Relaxed point defects in C3H5NBr (P-1)

Each is one defect in a periodic cell, named by the atoms that it adds and removes. Nearby atoms may have rearranged, and its site needn't be the most stable one. Unless it was free, the lattice is the bulk crystal's, which may come from another functional.

C in place of one N atom (Br10C31H50N9, charge +1, atomic moments summing to 1.4 μB), loosely relaxed in r2SCAN+rVV10:
100
Lattice="-5.5683 -3.4384 -7.9494 -6.5475 -2.4802 7.7976 -10.1126 5.9933 -0.0891" pbc="T T T"
C -14.998 2.679 -6.724
H -10.41 -1.584 -6.362
N -8.707 -3.395 -5.489
C -14.407 2.783 -5.391
H -8.254 -2.465 -5.317
H -13.632 2.038 -5.205
H -3.921 -2.2 -5.094
Br -12.308 -0.272 -5.067
Br -7.982 -0.215 -5.086
H -9.404 -3.499 -4.714
H -10.729 2.405 -4.663
H -15.205 2.651 -4.617
H -13.889 0.152 -3.609
H -9.476 0.028 -3.338
H -5.213 0.044 -3.29
H -15.193 -0.728 -3.08
H -15.283 0.932 -2.99
Br -10.925 -3.301 -2.894
N -14.645 0.119 -2.868
Br -6.653 -3.267 -2.804
H -19.712 0.746 -2.822
Br -12.048 2.749 -2.818
H -10.658 -0.952 -2.715
H -10.858 0.734 -2.661
H -6.341 -0.968 -2.619
N -10.174 -0.042 -2.556
H -6.56 0.725 -2.57
N -5.866 -0.048 -2.486
H -12.975 -1.729 -1.894
H -4.054 -1.815 -1.662
H -8.541 -1.892 -1.634
C -14.064 0.096 -1.529
H -9.524 4.048 -1.499
C -18.381 -0.002 -1.406
C -9.512 -0.016 -1.258
C -13.201 -0.935 -1.186
C -5.136 -0.007 -1.223
C -17.526 -1.043 -1.073
H -13.571 -4.132 -0.912
C -8.664 -1.066 -0.94
C -4.227 -1.017 -0.945
H -15.037 1.924 -0.95
C -9.734 4.895 -0.852
H -9.216 -4.156 -0.729
C -14.355 1.132 -0.656
H -10.397 1.847 -0.654
H -6.079 1.819 -0.579
C -12.881 -4.889 -0.547
C -18.651 1.039 -0.527
C -9.716 1.044 -0.387
C -5.364 1.036 -0.337
C -12.599 -0.922 0.066
C -16.915 -1.041 0.175
C -7.966 -1.047 0.259
C -3.54 -1.009 0.265
H -11.908 -1.71 0.353
H -12.948 4.195 0.422
C -9.164 4.998 0.4
H -7.281 -1.85 0.522
H -16.239 -1.84 0.468
C -13.751 1.147 0.593
C -12.296 -4.786 0.693
C -18.043 1.038 0.722
C -9.031 1.068 0.823
H -8.477 4.237 0.764
C -12.885 0.121 0.934
C -4.677 1.056 0.871
C -17.186 0 1.053
C -8.16 0.026 1.113
C -3.796 0.022 1.158
H -12.521 -3.935 1.332
H -13.95 1.955 1.291
H -18.227 1.841 1.431
H -9.169 1.889 1.519
N -12.262 0.181 2.247
H -11.539 -0.545 2.364
N -16.562 0.007 2.37
N -7.439 0.073 2.38
H -11.827 1.127 2.398
H -15.879 -0.772 2.481
H -6.733 -0.686 2.462
H -16.081 0.915 2.549
H -6.992 1.016 2.53
H -2.437 -0.719 2.559
Br -11.335 3.27 2.649
Br -15.78 3.252 2.691
Br -10.016 -2.218 2.99
H -12.962 0.072 3.029
H -8.093 -0.031 3.179
H -6.916 -2.605 4.512
H -12.744 3.511 4.461
Br -9.816 0.028 4.781
Br -14.217 0.25 4.873
H -18.144 2.327 5.094
H -13.911 2.492 5.062
H -8.359 -1.984 5.151
N -13.449 3.418 5.233
N -7.625 -2.689 5.305
H -11.789 1.583 6.176
C -7.017 -2.565 6.602

C in place of one N atom (Br10C31H50N9, charge -1), loosely relaxed in r2SCAN+rVV10:
100
Lattice="-5.5683 -3.4384 -7.9494 -6.5475 -2.4802 7.7976 -10.1126 5.9933 -0.0891" pbc="T T T"
C -15.049 2.525 -6.887
H -10.434 -1.623 -6.424
C -14.373 2.505 -5.565
N -8.697 -3.39 -5.49
H -13.648 1.696 -5.498
H -13.869 3.45 -5.364
H -8.23 -2.466 -5.341
Br -8.016 -0.182 -5.115
Br -12.258 -0.395 -5.036
H -15.109 2.387 -4.768
H -9.402 -3.455 -4.711
H -10.715 2.467 -4.644
H -13.841 0.214 -3.482
H -4.988 -0.012 -3.378
H -9.43 0.101 -3.353
Br -10.823 -3.227 -2.949
H -15.055 -0.758 -2.908
Br -12.051 2.735 -2.886
H -10.614 -0.882 -2.754
H -19.771 0.806 -2.772
H -15.245 0.939 -2.832
Br -6.606 -3.238 -2.653
H -6.133 -1.056 -2.716
N -14.569 0.151 -2.728
H -6.392 0.636 -2.695
H -10.822 0.805 -2.689
N -5.682 -0.111 -2.584
N -10.135 0.029 -2.577
H -12.883 -1.689 -1.822
H -9.729 4.176 -1.835
H -3.939 -1.873 -1.659
H -8.468 -1.804 -1.661
C -18.448 0.037 -1.359
C -13.952 0.134 -1.406
C -5.023 -0.051 -1.285
C -9.496 0.05 -1.268
C -17.547 -0.971 -1.058
C -13.081 -0.903 -1.099
C -9.899 4.967 -1.11
C -4.134 -1.066 -0.96
C -8.644 -0.997 -0.956
H -13.705 -4.079 -0.81
H -14.941 1.931 -0.763
H -6 1.774 -0.692
H -10.412 1.902 -0.664
C -13.018 -4.883 -0.555
H -9.335 -4.168 -0.63
C -18.737 1.048 -0.457
C -14.242 1.141 -0.5
C -5.298 0.992 -0.414
C -9.741 1.093 -0.389
C -9.258 4.955 0.122
C -16.907 -0.975 0.176
C -12.47 -0.928 0.151
C -8.01 -1.002 0.279
C -3.497 -1.038 0.275
H -16.195 -1.752 0.435
H -11.786 -1.729 0.418
H -8.563 4.152 0.359
H -7.337 -1.812 0.547
H -12.901 4.179 0.461
C -12.362 -4.911 0.669
C -13.625 1.119 0.745
C -4.66 1.015 0.821
C -18.107 1.056 0.779
C -9.108 1.082 0.85
C -17.206 0.041 1.069
C -12.748 0.089 1.052
C -8.256 0.033 1.167
C -3.773 0.001 1.151
H -12.53 -4.111 1.385
H -18.325 1.835 1.502
H -13.825 1.904 1.468
H -9.283 1.884 1.56
N -16.557 0.06 2.374
N -12.112 0.101 2.362
H -15.869 -0.714 2.48
H -11.397 -0.662 2.466
N -7.628 0.025 2.478
H -16.083 0.978 2.534
H -11.668 1.033 2.542
H -6.96 -0.763 2.581
H -2.437 -0.72 2.583
Br -10.124 -2.448 2.715
H -7.133 0.943 2.667
Br -15.79 3.265 2.668
Br -11.403 3.266 2.776
H -12.816 -0.005 3.134
H -8.349 -0.042 3.238
H -7.185 -2.405 4.417
H -12.813 3.536 4.512
Br -14.18 0.227 4.912
H -8.353 -3.394 5.041
Br -9.746 0.381 4.991
H -8.568 -1.709 5.103
H -14 2.548 5.118
N -7.88 -2.479 5.198
N -13.523 3.461 5.284
H -11.767 1.686 6.168
C -7.208 -2.469 6.494

C in place of one Br atom (Br9C31H50N10, charge +1), loosely relaxed in r2SCAN+rVV10:
100
Lattice="-5.5683 -3.4384 -7.9494 -6.5475 -2.4802 7.7976 -10.1126 5.9933 -0.0891" pbc="T T T"
C -14.717 1.655 -7.62
C -14.888 2.746 -6.777
H -10.464 -1.574 -6.515
H -13.086 2.436 -5.915
N -13.943 2.961 -5.682
H -8.435 -2.552 -5.427
Br -8.052 -0.311 -5.099
Br -12.357 -0.205 -5.139
H -9.592 -3.565 -4.794
H -10.668 2.27 -4.801
H -14.44 1.522 -4.363
C -14.44 2.614 -4.278
H -13.813 -0.106 -3.418
H -9.46 0.011 -3.389
Br -12.61 2.797 -3.223
H -6.323 -0.764 -2.97
Br -10.858 -3.261 -2.908
H -14.966 -1.119 -2.752
H -15.252 0.548 -2.84
H -19.818 0.751 -2.801
H -6.428 0.891 -2.807
H -10.532 -1.086 -2.745
N -5.783 0.073 -2.712
H -10.908 0.558 -2.71
N -14.533 -0.157 -2.646
N -10.141 -0.117 -2.594
H -4.352 -1.922 -1.729
H -8.386 -1.846 -1.655
H -12.768 -1.822 -1.622
C -18.392 0.04 -1.454
H -9.748 4.194 -1.534
C -5.205 0.012 -1.373
C -13.923 -0.024 -1.332
C -9.482 -0.031 -1.296
C -17.569 -1.029 -1.125
C -4.454 -1.101 -1.025
C -13.013 -1.001 -0.952
C -8.575 -1.029 -0.963
H -9.099 -4.047 -0.792
H -14.995 1.773 -0.816
H -6.01 1.923 -0.796
C -9.911 5.008 -0.831
H -10.485 1.787 -0.719
C -18.549 1.129 -0.608
H -13.788 -4.084 -0.52
C -14.269 1.028 -0.498
C -5.391 1.078 -0.508
C -9.774 1.015 -0.435
C -13.053 -4.851 -0.287
C -16.911 -1.037 0.099
C -3.824 -1.134 0.216
C -7.954 -0.984 0.278
C -12.413 -0.908 0.297
H -16.271 -1.868 0.383
H -13.321 4.013 0.419
H -7.251 -1.756 0.582
H -11.686 -1.649 0.618
C -17.886 1.13 0.617
H -8.399 4.338 0.555
C -4.772 1.043 0.734
C -13.672 1.117 0.755
C -9.144 1.062 0.804
C -12.286 -4.759 0.87
C -17.1 0.037 0.956
C -3.992 -0.053 1.07
C -12.754 0.145 1.132
C -8.253 0.054 1.147
H -17.999 1.962 1.308
H -13.934 1.925 1.435
H -9.352 1.875 1.496
H -12.41 -3.924 1.551
H -10.151 -4.485 2.235
N -16.492 0.01 2.284
H -15.754 -0.72 2.37
N -3.331 -0.039 2.37
N -12.132 0.251 2.447
H -2.628 -0.806 2.466
N -7.636 0.085 2.467
H -16.107 0.951 2.546
H -6.977 -0.707 2.606
H -11.4 -0.475 2.584
H -7.143 0.997 2.629
H -11.711 1.2 2.591
Br -10.045 -2.414 2.734
Br -15.937 3.214 2.845
Br -11.358 3.443 2.85
H -8.36 0.023 3.222
H -12.848 0.155 3.212
H -11.576 -2.335 4.349
H -12.888 3.478 4.418
H -7.272 -2.512 4.696
Br -14.361 0.242 4.888
Br -9.794 0.249 5.037
H -14.031 2.498 5.124
N -13.552 3.421 5.238
H -8.562 -3.312 5.369
H -8.554 -1.632 5.363
N -7.959 -2.481 5.493
H -11.878 1.581 6.133
C -7.266 -2.461 6.781

H in place of one C atom (Br10C29H51N10, charge +1), loosely relaxed in r2SCAN+rVV10:
100
Lattice="-5.5683 -3.4384 -7.9494 -6.5475 -2.4802 7.7976 -10.1126 5.9933 -0.0891" pbc="T T T"
C -15.074 2.58 -6.828
H -10.423 -1.575 -6.34
N -8.623 -3.322 -5.476
N -14.432 2.629 -5.517
H -7.942 -4.099 -5.366
H -13.713 1.887 -5.41
H -14.011 3.572 -5.352
H -8.141 -2.408 -5.35
Br -7.981 -0.054 -5.195
Br -12.497 -0.19 -5.146
H -9.315 -3.376 -4.682
H -15.131 2.513 -4.738
H -10.794 2.454 -4.652
H -14.002 0.027 -3.584
H -9.387 0.127 -3.393
H -5.06 0.048 -3.289
Br -10.817 -3.191 -3.083
H -15.13 -0.969 -2.867
H -10.519 -0.968 -2.87
Br -6.357 -3.28 -2.828
H -19.703 0.913 -2.83
Br -12.209 2.648 -2.759
N -14.617 -0.066 -2.726
H -15.287 0.733 -2.707
H -10.837 0.703 -2.743
H -6.148 -1.023 -2.638
N -10.106 -0.029 -2.647
H -6.475 0.652 -2.585
N -5.739 -0.069 -2.492
H -13.047 -2.02 -2.219
H -8.382 -1.828 -1.742
H -9.718 4.105 -1.651
H -3.969 -1.801 -1.614
C -12.973 -1.239 -1.471
C -13.773 -0.153 -1.538
C -18.421 0.122 -1.384
C -9.5 -0.033 -1.317
C -5.06 0 -1.203
C -17.534 -0.899 -1.077
C -8.603 -1.049 -1.018
H -14.449 1.784 -0.97
C -9.881 4.933 -0.967
C -4.15 -1.001 -0.903
H -13.665 -4.082 -0.824
H -9.313 -4.069 -0.673
H -12.203 -1.36 -0.72
H -10.525 1.755 -0.676
C -13.84 0.942 -0.638
H -6.054 1.805 -0.575
C -12.979 -4.872 -0.533
C -18.726 1.138 -0.492
C -9.823 0.967 -0.411
C -5.335 1.031 -0.319
C -7.977 -1.051 0.223
C -16.926 -0.904 0.174
C -3.473 -0.968 0.309
C -9.252 4.952 0.272
H -7.257 -1.824 0.48
H -16.239 -1.7 0.451
H -12.848 4.268 0.472
H -8.582 4.15 0.572
C -12.35 -4.846 0.708
C -13.298 1.039 0.654
C -9.199 0.963 0.833
C -18.118 1.134 0.758
C -4.664 1.064 0.9
H -12.821 -1.041 1.081
C -8.284 -0.039 1.119
C -17.232 0.111 1.069
H -13.336 2.017 1.131
C -3.747 0.064 1.192
H -12.512 -4.017 1.391
C -12.772 -0.001 1.373
H -18.331 1.923 1.474
H -9.416 1.745 1.556
N -7.635 -0.013 2.426
N -16.626 0.109 2.398
H -6.936 -0.775 2.532
H -15.917 -0.645 2.495
N -12.209 0.206 2.646
H -7.168 0.908 2.587
H -16.182 1.047 2.592
Br -10.276 -2.583 2.699
H -11.787 1.17 2.749
Br -15.738 3.21 2.691
Br -11.311 3.292 2.753
H -11.514 -0.542 2.872
H -8.339 -0.097 3.198
H -12.977 0.169 3.464
H -7.121 -2.511 4.48
H -12.762 3.59 4.484
Br -9.797 0.211 4.977
Br -14.212 0.262 4.978
H -8.315 -3.466 5.142
H -8.51 -1.783 5.142
H -13.999 2.664 5.086
N -13.481 3.549 5.249
N -7.824 -2.555 5.263
H -11.754 1.749 6.158
C -7.165 -2.502 6.566

H in place of one C atom (Br10C29H51N10, charge -1), loosely relaxed in r2SCAN+rVV10:
100
Lattice="-5.5683 -3.4384 -7.9494 -6.5475 -2.4802 7.7976 -10.1126 5.9933 -0.0891" pbc="T T T"
C -5.991 -2.94 -7.139
H -10.539 -1.755 -6.334
H -6.063 -2.428 -6.187
H -14.388 2.692 -6.15
N -8.653 -3.431 -5.552
H -8.164 -2.52 -5.409
Br -12.45 -0.211 -5.195
Br -7.992 -0.22 -5.198
N -14.061 2.706 -5.168
H -13.374 1.954 -5.015
H -13.651 3.63 -4.964
H -9.356 -3.491 -4.775
H -14.874 2.59 -4.533
H -13.889 0.085 -3.499
H -9.388 0.073 -3.428
H -5.003 0.075 -3.395
Br -10.847 -3.16 -3.095
H -15.063 -0.897 -2.866
Br -11.868 2.769 -2.947
Br -6.427 -3.216 -2.815
H -10.583 -0.92 -2.847
H -6.15 -0.949 -2.76
H -15.28 0.794 -2.812
H -10.792 0.782 -2.796
N -14.585 0.026 -2.711
N -10.114 0 -2.669
H -6.395 0.743 -2.7
H -19.993 0.759 -2.687
N -5.691 -0.019 -2.608
H -12.976 -1.857 -1.755
H -3.754 -1.657 -1.836
H -8.477 -1.839 -1.703
H -9.809 4.082 -1.458
C -13.926 0.047 -1.413
C -18.599 -0.007 -1.333
C -9.505 0.014 -1.346
C -5.023 0.004 -1.312
C -17.615 -0.961 -1.123
C -13.115 -1.025 -1.07
C -4.029 -0.934 -1.073
C -8.653 -1.024 -1.008
H -14.764 1.953 -0.857
C -10.104 4.979 -0.931
H -10.424 1.879 -0.771
H -13.592 -3.954 -0.66
C -14.127 1.124 -0.562
H -6.142 1.693 -0.587
C -13.055 -4.884 -0.534
H -9.552 -4.276 -0.502
C -9.764 1.067 -0.479
C -18.88 0.988 -0.407
C -5.373 0.957 -0.37
C -16.887 -0.938 0.06
C -3.365 -0.936 0.148
C -12.502 -1.035 0.176
C -8.035 -1.013 0.233
H -12.661 4.366 0.249
H -16.127 -1.69 0.258
C -9.954 5.226 0.442
H -11.889 -1.879 0.48
H -7.358 -1.812 0.521
C -13.5 1.118 0.678
C -18.132 1.024 0.765
C -9.15 1.079 0.77
C -4.723 0.945 0.858
C -12.709 0.034 1.033
C -17.164 0.055 0.985
C -8.286 0.043 1.094
C -3.745 -0.006 1.1
H -9.551 4.503 1.143
H -13.635 1.949 1.363
H -18.312 1.803 1.5
H -9.328 1.895 1.464
N -16.419 0.105 2.239
H -15.729 -0.669 2.322
N -12.104 0.043 2.356
N -7.644 0.068 2.403
H -15.942 1.032 2.351
H -2.405 -0.771 2.501
H -11.388 -0.706 2.464
H -6.941 -0.692 2.501
Br -15.717 3.31 2.456
H -11.68 0.98 2.57
H -7.182 0.995 2.569
Br -10.088 -2.562 2.668
Br -11.516 3.163 2.969
H -12.828 -0.08 3.111
H -17.066 0.049 3.068
H -8.351 -0.012 3.179
H -6.969 -2.234 4.341
H -13.096 3.416 4.546
H -8.213 -3.204 4.811
Br -14.225 0.193 4.853
Br -9.793 0.315 4.9
H -8.383 -1.545 4.965
N -7.716 -2.333 5.058
H -14.281 2.499 5.262
N -13.766 3.399 5.359
H -11.855 1.713 6.079
C -7.221 -2.39 6.425

H in place of one N atom (Br10C30H51N9, charge -2), loosely relaxed in r2SCAN+rVV10:
100
Lattice="-5.5683 -3.4384 -7.9494 -6.5475 -2.4802 7.7976 -10.1126 5.9933 -0.0891" pbc="T T T"
C -5.074 -3.098 -7.07
H -10.271 -1.508 -6.456
H -14.656 3.057 -6.235
N -8.71 -3.433 -5.48
H -8.214 -2.529 -5.309
Br -12.318 -0.278 -5.018
Br -8.008 -0.248 -4.996
H -9.406 -3.496 -4.693
H -13.915 1.968 -4.657
H -10.71 2.328 -4.545
H -14.579 2.228 -4.443
H -14.006 0.144 -3.506
H -5.047 0.033 -3.373
H -9.404 0.057 -3.262
Br -10.811 -3.177 -2.907
Br -6.574 -3.171 -2.855
H -15.253 -0.806 -2.937
H -15.393 0.882 -2.857
N -14.737 0.079 -2.755
H -6.201 -0.958 -2.7
H -6.412 0.746 -2.661
H -19.614 0.862 -2.673
H -10.548 -0.963 -2.643
N -5.725 -0.029 -2.558
N -18.937 0.083 -2.579
H -10.803 0.729 -2.565
N -10.095 -0.032 -2.474
Br -12.027 2.653 -2.54
H -12.945 -1.685 -1.914
H -4.153 -1.919 -1.588
H -8.462 -1.897 -1.522
C -14.121 0.049 -1.437
C -5.055 0.006 -1.268
C -13.175 -0.931 -1.166
C -9.429 -0.001 -1.179
C -18.315 0.072 -1.246
C -17.381 -0.958 -1.012
C -4.264 -1.077 -0.911
C -8.602 -1.062 -0.842
H -15.201 1.754 -0.716
H -5.827 1.944 -0.718
H -9.301 -4.206 -0.58
H -10.278 1.896 -0.618
C -14.438 1.012 -0.495
C -18.69 1.037 -0.372
C -5.217 1.094 -0.422
C -9.626 1.078 -0.329
C -9.261 5.283 -0.05
C -12.517 -0.952 0.058
H -8.46 4.603 0.226
H -11.779 -1.715 0.287
C -3.62 -1.083 0.319
C -16.791 -0.943 0.266
C -12.637 -4.704 0.376
C -7.938 -1.043 0.379
H -16.045 -1.693 0.527
H -13.101 4.077 0.52
H -7.288 -1.864 0.666
C -13.788 1.015 0.73
C -4.582 1.09 0.816
C -8.971 1.091 0.895
H -12.897 -3.887 1.04
C -12.84 0.034 0.981
C -18.186 1.035 1.042
C -17.109 0.009 1.181
C -8.135 0.034 1.228
C -3.799 0 1.167
H -17.822 2.039 1.337
H -14.022 1.767 1.477
H -9.104 1.924 1.577
H -19 0.858 1.785
N -12.163 0.058 2.273
H -11.483 -0.734 2.381
H -11.677 0.974 2.42
N -16.524 -0.034 2.518
N -7.484 0.07 2.525
Br -10.372 -2.681 2.63
H -15.845 -0.812 2.617
H -2.466 -0.785 2.568
H -6.791 -0.695 2.645
Br -11.393 3.24 2.582
H -7.029 1.013 2.693
H -16.042 0.851 2.761
Br -15.694 3.318 2.774
H -12.846 -0.002 3.068
H -8.208 0.004 3.292
H -7.325 -2.592 4.226
H -12.662 3.603 4.613
Br -9.818 0.288 4.719
H -8.771 -1.947 4.826
H -8.429 -3.614 4.943
Br -14.157 0.251 4.925
N -8.03 -2.647 5.004
H -13.854 2.621 5.197
H -16.202 1.842 5.856
H -11.619 1.704 6.212
C -7.369 -2.458 6.293
C -16.468 2.645 6.536
H -8.544 -0.747 6.827
C -7.748 -1.423 7.123

H in place of one N atom (Br10C30H51N9, charge -1, atomic moments summing to 0.6 μB), loosely relaxed in r2SCAN+rVV10:
100
Lattice="-5.5683 -3.4384 -7.9494 -6.5475 -2.4802 7.7976 -10.1126 5.9933 -0.0891" pbc="T T T"
C -5.166 -3.003 -6.931
H -10.356 -1.592 -6.434
H -4.687 -2.827 -5.982
N -8.671 -3.416 -5.497
H -8.19 -2.502 -5.346
Br -12.298 -0.272 -5.072
Br -8.04 -0.198 -5.025
H -9.365 -3.475 -4.708
H -13.931 1.888 -4.688
H -10.711 2.391 -4.585
H -14.587 2.166 -4.476
H -13.893 0.148 -3.498
H -5.033 -0.041 -3.373
H -9.416 0.057 -3.278
Br -10.797 -3.219 -2.949
H -15.111 -0.827 -2.932
H -15.29 0.869 -2.851
H -19.721 0.793 -2.769
Br -6.583 -3.251 -2.748
H -10.56 -0.965 -2.665
H -6.177 -1.046 -2.69
N -14.62 0.076 -2.742
H -6.411 0.651 -2.668
Br -11.968 2.684 -2.726
N -5.713 -0.109 -2.562
H -10.819 0.726 -2.602
N -10.114 -0.034 -2.495
H -12.887 -1.731 -1.859
H -9.742 4.279 -1.705
H -4.026 -1.919 -1.627
H -8.425 -1.844 -1.562
C -13.999 0.06 -1.425
C -5.036 -0.053 -1.274
C -18.43 0.026 -1.327
C -9.462 0.006 -1.194
C -13.102 -0.957 -1.128
C -17.483 -0.976 -1.043
C -4.183 -1.095 -0.937
C -8.596 -1.025 -0.868
H -15 1.843 -0.769
H -5.939 1.811 -0.693
H -9.396 -4.243 -0.617
H -10.373 1.866 -0.612
C -14.293 1.059 -0.511
C -18.784 0.989 -0.437
C -5.262 1.009 -0.411
C -9.696 1.065 -0.329
C -12.473 -0.974 0.112
C -16.848 -0.983 0.214
C -9.391 5.312 0.164
C -3.533 -1.077 0.292
C -12.643 -4.562 0.413
H -11.76 -1.753 0.365
H -16.104 -1.74 0.449
C -7.939 -1.002 0.355
H -12.966 4.116 0.483
H -8.669 4.585 0.531
H -7.246 -1.791 0.629
C -13.67 1.046 0.731
C -4.618 1.028 0.821
C -18.197 1.021 0.926
C -9.05 1.087 0.901
H -12.883 -3.701 1.026
C -12.772 0.03 1.022
C -17.179 -0.038 1.13
H -17.762 2.013 1.141
C -3.766 -0.016 1.153
C -8.182 0.052 1.219
H -13.876 1.824 1.459
H -9.217 1.905 1.595
H -18.992 0.947 1.694
N -12.127 0.039 2.328
H -11.44 -0.745 2.437
N -16.548 -0.019 2.437
N -7.53 0.086 2.518
H -11.652 0.957 2.497
H -15.864 -0.798 2.554
H -2.417 -0.757 2.566
H -6.848 -0.686 2.638
H -16.068 0.892 2.609
Br -10.266 -2.673 2.67
H -7.055 1.018 2.675
Br -15.763 3.249 2.695
Br -11.414 3.234 2.695
H -12.827 -0.036 3.106
H -8.248 0.033 3.288
H -7.263 -2.536 4.306
H -12.752 3.531 4.538
Br -9.854 0.335 4.781
H -8.718 -1.895 4.886
Br -14.183 0.246 4.94
H -8.374 -3.557 4.995
N -7.977 -2.591 5.075
H -13.944 2.538 5.125
N -13.472 3.453 5.297
H -11.683 1.704 6.167
C -7.354 -2.404 6.381
C -16.535 2.652 6.718
H -8.447 -0.6 6.775
C -7.707 -1.304 7.14

H in place of one N atom (Br10C30H51N9, charge -3, atomic moments summing to 0.6 μB), loosely relaxed in r2SCAN+rVV10:
100
Lattice="-5.5683 -3.4384 -7.9494 -6.5475 -2.4802 7.7976 -10.1126 5.9933 -0.0891" pbc="T T T"
C -15.06 2.874 -7.019
H -14.513 2.973 -6.095
N -8.693 -3.458 -5.61
H -8.219 -2.54 -5.478
H -14.17 1.26 -5.193
Br -11.955 -0.457 -5.128
Br -7.997 -0.202 -5.104
H -9.4 -3.502 -4.838
H -10.667 2.379 -4.583
H -14.347 1.274 -4.474
H -3.999 -2.091 -4.082
H -14.392 3.292 -3.852
H -9.342 0.002 -3.217
H -14.911 -0.676 -3.149
Br -10.724 -3.254 -2.888
Br -6.809 -3.197 -2.865
H -6.05 -1.084 -2.943
H -6.259 0.604 -2.902
N -5.566 -0.158 -2.781
H -19.691 0.794 -2.751
H -15.591 0.859 -2.697
Br -11.774 2.534 -2.736
H -10.479 -1.003 -2.57
N -14.905 0.129 -2.536
H -10.731 0.702 -2.548
N -10.022 -0.073 -2.425
H -13.07 -1.668 -1.894
H -3.157 -1.157 -1.913
H -8.326 -1.85 -1.496
C -4.957 -0.124 -1.461
H -4.438 -2.202 -1.393
C -14.201 0.104 -1.387
C -18.382 0.002 -1.335
C -3.995 -1.215 -1.183
C -13.241 -0.902 -1.146
C -9.36 -0.004 -1.131
C -17.492 -1.018 -1.037
H -13.885 -3.973 -0.938
H -5.941 1.671 -0.887
C -8.489 -1.029 -0.805
C -13.149 -4.727 -0.672
H -9.265 -4.2 -0.6
C -5.24 0.89 -0.605
H -15.156 1.853 -0.563
H -10.271 1.859 -0.552
C -18.672 1.011 -0.433
C -14.401 1.089 -0.4
C -9.592 1.06 -0.27
C -12.532 -0.922 0.044
C -9.266 5.25 0.061
H -11.81 -1.712 0.234
C -3.429 -1.146 0.19
C -16.879 -1.034 0.207
H -8.538 4.485 0.325
C -7.831 -1.006 0.413
H -12.844 4.076 0.409
C -12.442 -4.647 0.515
H -16.171 -1.815 0.466
H -7.158 -1.81 0.697
C -4.618 0.924 0.659
C -18.061 0.991 0.814
C -13.674 1.071 0.773
C -3.735 -0.107 1.01
C -12.743 0.068 0.995
C -8.939 1.076 0.958
C -17.167 -0.024 1.11
H -12.616 -3.811 1.183
C -8.077 0.038 1.287
H -4.839 1.728 1.354
H -18.289 1.762 1.541
H -13.834 1.839 1.522
H -9.112 1.888 1.658
H -11.318 -0.7 2.314
N -12.04 0.058 2.269
Br -10.092 -2.49 2.369
N -16.522 -0.012 2.413
H -15.83 -0.786 2.508
H -2.436 -0.788 2.497
H -11.589 0.981 2.454
N -7.466 0.039 2.602
H -16.048 0.905 2.571
H -6.843 -0.78 2.749
Br -15.728 3.202 2.672
Br -11.467 3.23 2.667
H -6.933 0.951 2.761
H -12.695 -0.071 3.071
H -8.215 0.03 3.344
H -11.4 -2.547 4.242
H -7.603 -2.963 4.455
H -12.749 3.5 4.525
Br -9.889 0.341 4.744
H -8.565 -1.627 4.926
Br -14.111 0.211 4.912
H -13.951 2.536 5.141
N -8.031 -2.444 5.212
N -13.452 3.437 5.304
H -16.297 1.857 5.966
H -11.697 1.654 6.179
C -7.325 -2.342 6.385
C -16.479 2.683 6.644

H in place of one Br atom (Br9C30H51N10, charge -1, atomic moments summing to 0.6 μB), loosely relaxed in r2SCAN+rVV10:
100
Lattice="-5.5683 -3.4384 -7.9494 -6.5475 -2.4802 7.7976 -10.1126 5.9933 -0.0891" pbc="T T T"
C -15.033 2.548 -6.805
H -10.413 -1.658 -6.388
N -8.577 -3.377 -5.581
N -14.448 2.549 -5.558
H -8.1 -2.456 -5.462
H -13.722 1.849 -5.415
Br -7.982 -0.161 -5.253
Br -12.354 -0.245 -5.199
H -14.187 3.471 -5.207
H -9.262 -3.439 -4.791
H -13.692 0.114 -3.494
H -9.33 0.15 -3.46
H -15.897 2.678 -3.472
H -5.221 -0.358 -3.353
Br -10.759 -3.172 -3.071
Br -12.059 2.729 -3.02
H -14.847 -0.93 -2.884
H -10.536 -0.832 -2.903
H -15.126 0.739 -2.873
H -6.198 -3.186 -2.766
H -6.262 0.847 -2.762
H -10.74 0.856 -2.819
N -14.41 0.021 -2.72
N -10.059 0.075 -2.702
N -5.722 0.011 -2.545
H -7.653 -0.926 -1.923
H -12.741 -1.777 -1.763
H -3.873 -1.723 -1.807
H -9.818 4.065 -1.65
H -8.914 -1.99 -1.354
C -18.495 0.035 -1.45
C -5.035 0.039 -1.355
C -13.804 0.061 -1.396
C -9.454 0.073 -1.384
C -8.457 -1.003 -1.158
C -17.543 -0.94 -1.186
C -12.947 -0.978 -1.057
C -4.088 -0.956 -1.068
C -9.94 4.906 -0.975
H -13.518 -4.004 -0.858
H -14.757 1.905 -0.798
H -9.451 -4.226 -0.657
H -10.499 1.796 -0.722
C -12.888 -4.838 -0.561
H -6.047 1.794 -0.601
C -18.79 1.035 -0.535
C -9.772 1.028 -0.47
C -14.091 1.094 -0.516
C -5.31 1.023 -0.389
C -16.875 -0.934 0.033
C -3.422 -0.959 0.15
C -12.359 -0.981 0.201
C -7.861 -0.951 0.201
H -16.145 -1.704 0.27
H -12.793 4.269 0.277
C -9.321 4.898 0.266
H -11.684 -1.78 0.495
H -7.134 -1.706 0.485
H -8.696 4.058 0.559
C -12.264 -4.84 0.676
C -18.117 1.049 0.681
C -13.496 1.085 0.741
C -9.157 1.026 0.799
C -4.641 1.012 0.822
C -17.181 0.062 0.947
C -12.641 0.047 1.088
C -8.213 0.022 1.08
C -3.703 0.024 1.083
H -12.388 -3.997 1.347
H -18.351 1.811 1.42
H -13.703 1.887 1.445
H -9.389 1.793 1.531
N -16.522 0.078 2.246
H -15.83 -0.693 2.347
N -12.049 0.039 2.421
N -7.585 0.044 2.395
H -16.056 1 2.419
H -11.373 -0.755 2.545
H -6.903 -0.733 2.506
H -2.329 -0.721 2.464
Br -10.029 -2.577 2.621
H -11.567 0.939 2.622
H -7.106 0.962 2.558
Br -15.77 3.264 2.588
Br -11.362 3.309 2.948
H -17.227 -0.005 3.024
H -12.792 -0.033 3.164
H -8.3 -0.027 3.159
H -7.128 -2.425 4.443
H -12.971 3.445 4.427
Br -14.301 0.307 4.793
Br -9.659 0.359 4.948
H -8.302 -3.403 5.071
H -8.501 -1.726 5.137
H -14.119 2.478 5.125
H -14.329 4.185 5.128
N -7.813 -2.498 5.231
N -13.645 3.41 5.238
H -11.769 1.72 6.035
C -7.154 -2.481 6.537
